Relaxed structures from a DFT study of one Sr atom on free-standing pristine monolayer 1T-PtS2

They can include metastable forms and reference structures, such as a clean host or a free molecule. Learned potentials proposed many of the starting structures, and made any amorphous part.

A slab (Pt16S32Sr), relaxed in r2SCAN+rVV10:
49
Lattice="14.0943 0 0 -7.0471 12.206 0 0 0 16" pbc="T T F"
S 4.47 2.584 5.739
S -0.815 11.737 5.739
S 0.867 2.54 5.794
S 7.92 2.541 5.75
S 11.475 2.536 5.797
S -0.881 5.597 5.79
S 2.637 5.593 5.788
S 6.168 5.564 5.762
S 9.693 5.622 5.797
S -2.654 8.639 5.794
S 0.875 8.645 5.788
S 4.403 8.648 5.787
S 7.932 8.656 5.794
S -4.433 11.683 5.789
S 2.615 11.718 5.763
S 6.174 11.699 5.794
Pt 2.66 1.534 7.005
Pt 6.184 1.538 7.017
Pt 9.686 1.532 7.025
Pt -2.645 4.579 7.035
Pt 0.881 4.579 7.039
Pt 4.408 4.578 7.027
Pt 7.929 4.574 7.025
Pt -0.882 7.632 7.039
Pt 2.637 7.628 7.034
Pt 6.164 7.609 7.025
Pt -2.629 10.695 7.005
Pt 0.882 10.687 7.027
Pt 4.384 10.692 7.025
Pt 7.921 10.679 7.046
Pt 13.196 1.53 7.054
Pt 9.683 7.615 7.054
S 4.418 0.519 8.246
S 7.928 0.515 8.273
S 11.452 0.493 8.307
S -0.887 3.567 8.291
S 2.656 3.56 8.27
S 6.17 3.561 8.273
S 9.684 3.559 8.278
S -2.642 6.607 8.291
S 0.881 6.614 8.29
S 4.397 6.603 8.28
S 7.912 6.624 8.307
S -0.876 9.679 8.27
S 2.629 9.665 8.28
S 6.152 9.657 8.338
S 0.826 0.502 8.35
S -4.439 9.622 8.35
Sr 7.882 10.656 10.261

A slab (Pt16S32Sr), relaxed in r2SCAN+rVV10:
49
Lattice="14.0943 0 0 -7.0471 12.206 0 0 0 16" pbc="T T F"
S -4.065 11.89 5.791
S 0.844 2.546 6.032
S 4.469 2.562 5.957
S -0.845 11.718 6.014
S 11.465 2.533 6.127
S 7.997 2.554 6.078
S -0.91 5.604 6.078
S 2.625 5.615 6.059
S 6.199 5.648 6.073
S 9.692 5.628 6.11
S -2.675 8.657 6.087
S 0.867 8.655 6.101
S 2.697 11.692 6.146
S 4.364 8.661 6.205
S 7.838 8.688 6.234
S 6.125 11.613 6.237
Pt 2.723 1.582 7.193
Pt 6.197 1.548 7.262
Pt -2.65 4.591 7.349
Pt 0.868 4.579 7.3
Pt 4.41 4.584 7.264
Pt 7.935 4.596 7.331
Pt -0.91 7.639 7.331
Pt -2.619 10.721 7.267
Pt 0.871 10.687 7.337
Pt -0.868 1.525 7.361
Pt 9.685 1.544 7.369
Pt 2.597 7.611 7.373
Pt 6.106 7.581 7.437
Pt 9.665 7.658 7.37
Pt -6.135 10.718 7.351
Pt 4.337 10.633 7.507
S 1.041 0.576 8.457
S 4.433 0.559 8.47
S 2.652 3.575 8.52
S 6.153 3.57 8.531
S -4.381 9.745 8.544
S 7.905 0.519 8.576
S -0.868 3.578 8.585
S 9.68 3.583 8.606
S 4.322 6.531 8.629
S -2.652 6.625 8.592
S 0.837 6.587 8.58
S 7.918 6.597 8.623
S -0.904 9.674 8.576
S 11.442 0.54 8.689
S 2.53 9.612 8.688
S 5.636 9.266 9.014
Sr 6.466 11.502 10.209

A slab (Pt16S32Sr), relaxed in r2SCAN+rVV10:
49
Lattice="14.0943 0 0 -7.0471 12.206 0 0 0 16" pbc="T T F"
S 4.536 2.622 5.675
S 7.866 2.62 5.676
S 6.2 5.504 5.676
S 0.883 2.55 5.783
S 11.517 2.55 5.783
S -0.847 5.62 5.771
S 2.669 5.621 5.762
S 9.731 5.62 5.761
S -2.606 8.666 5.77
S 0.912 8.666 5.771
S 4.436 8.703 5.784
S 7.965 8.703 5.783
S -4.4 11.699 5.782
S -0.846 11.71 5.761
S 2.706 11.699 5.784
S 6.2 11.72 5.818
Pt 2.708 1.565 6.964
Pt 6.2 1.556 6.984
Pt 9.693 1.565 6.966
Pt -2.612 4.599 7.015
Pt 0.918 4.599 7.015
Pt 4.445 4.595 6.985
Pt 7.955 4.595 6.985
Pt -4.372 7.648 7.015
Pt 2.678 7.648 7.016
Pt 6.2 7.614 6.965
Pt -0.847 7.651 7.021
Pt -2.607 10.705 7.015
Pt 0.913 10.705 7.015
Pt -0.847 1.553 7.064
Pt -6.128 10.7 7.064
Pt 4.434 10.7 7.065
S 4.447 0.551 8.232
S 7.953 0.551 8.234
S 2.699 3.578 8.233
S 6.201 3.582 8.232
S 9.702 3.579 8.234
S 4.452 6.616 8.234
S 7.949 6.615 8.233
S -0.847 3.597 8.283
S -2.614 6.63 8.265
S 0.92 6.63 8.266
S -4.357 9.678 8.282
S -0.847 9.691 8.265
S 2.663 9.677 8.283
S 0.891 0.517 8.359
S 11.508 0.518 8.36
S 6.201 9.713 8.36
Sr 6.199 11.721 10.325

A slab (Pt16S32Sr), relaxed in r2SCAN+rVV10:
49
Lattice="14.0943 0 0 -7.0471 12.206 0 0 0 16" pbc="T T F"
Sr -0.684 1.625 5.76
S 1.429 2.845 7.026
S 4.506 2.567 7.375
S -0.888 5.583 7.402
S 2.727 5.648 7.375
S -2.644 8.631 7.443
S -4.405 11.675 7.402
S 7.935 2.535 7.476
S 6.219 5.61 7.452
S 9.697 5.582 7.471
S 0.887 8.637 7.474
S 4.414 8.634 7.476
S 7.933 8.637 7.471
S -0.873 11.686 7.474
S 2.611 11.665 7.541
S 11.399 2.475 7.564
S 6.094 11.664 7.564
Pt 2.709 1.55 8.573
Pt 0.948 4.601 8.573
Pt 6.17 1.512 8.723
Pt -2.622 4.562 8.706
Pt 4.448 4.588 8.655
Pt 7.948 4.569 8.724
Pt -4.397 7.619 8.712
Pt -0.884 7.607 8.69
Pt 2.645 7.617 8.723
Pt 6.182 7.629 8.724
Pt -6.157 10.684 8.706
Pt -2.65 10.666 8.689
Pt 9.635 1.475 8.792
Pt 13.175 1.489 8.779
Pt 0.852 10.649 8.758
Pt 4.346 10.636 8.792
S 0.929 0.586 9.847
S -0.777 3.541 9.847
S 2.677 3.565 9.837
S 4.357 0.506 9.924
S 6.169 3.554 9.948
S 0.867 6.55 9.924
S -2.629 6.578 9.938
S 4.413 6.595 9.948
S -4.414 9.67 9.938
S 7.897 0.471 10.025
S 9.702 3.551 9.993
S 7.945 6.607 9.972
S -0.92 9.626 9.957
S 2.607 9.634 10.025
S 6.177 9.657 9.993
S 11.099 0.291 10.24

A slab (Pt16S32Sr), relaxed in r2SCAN+rVV10:
49
Lattice="14.0943 0 0 -7.0471 12.206 0 0 0 16" pbc="T T F"
S 11.071 2.714 5.79
S 7.851 2.543 6.015
S -0.883 5.577 6.033
S 9.584 5.593 5.958
S 4.31 2.516 6.148
S 2.588 5.563 6.129
S 6.056 5.584 6.08
S -2.666 8.646 6.06
S 0.87 8.634 6.079
S 4.362 8.659 6.113
S 7.855 8.678 6.075
S -0.907 11.685 6.103
S 2.635 11.686 6.089
S 0.881 2.437 6.24
S -4.404 11.691 6.208
S 6.216 11.719 6.237
Pt 11.33 4.612 7.192
Pt 6.136 1.512 7.338
Pt 9.625 1.545 7.267
Pt 7.857 4.579 7.264
Pt -0.909 7.61 7.301
Pt 6.118 7.626 7.334
Pt 9.644 7.614 7.266
Pt 0.869 10.669 7.332
Pt 13.142 1.543 7.353
Pt 0.828 4.555 7.363
Pt 4.368 4.574 7.371
Pt 2.609 7.622 7.351
Pt -2.638 10.641 7.375
Pt 7.949 10.611 7.44
Pt 4.389 10.688 7.373
Pt 2.67 1.457 7.51
S 11.386 0.57 8.545
S -1.082 3.607 8.457
S 9.621 3.589 8.47
S -2.693 6.604 8.521
S 7.901 6.6 8.533
S 7.911 0.499 8.577
S 6.149 3.55 8.578
S 0.827 6.609 8.587
S 4.374 6.613 8.608
S -4.361 9.561 8.632
S -0.878 9.617 8.582
S 6.136 9.628 8.626
S 2.611 9.655 8.594
S 4.477 0.436 8.689
S 2.611 3.57 8.691
S 1.373 0.09 9.017
Sr 0.538 2.325 10.21
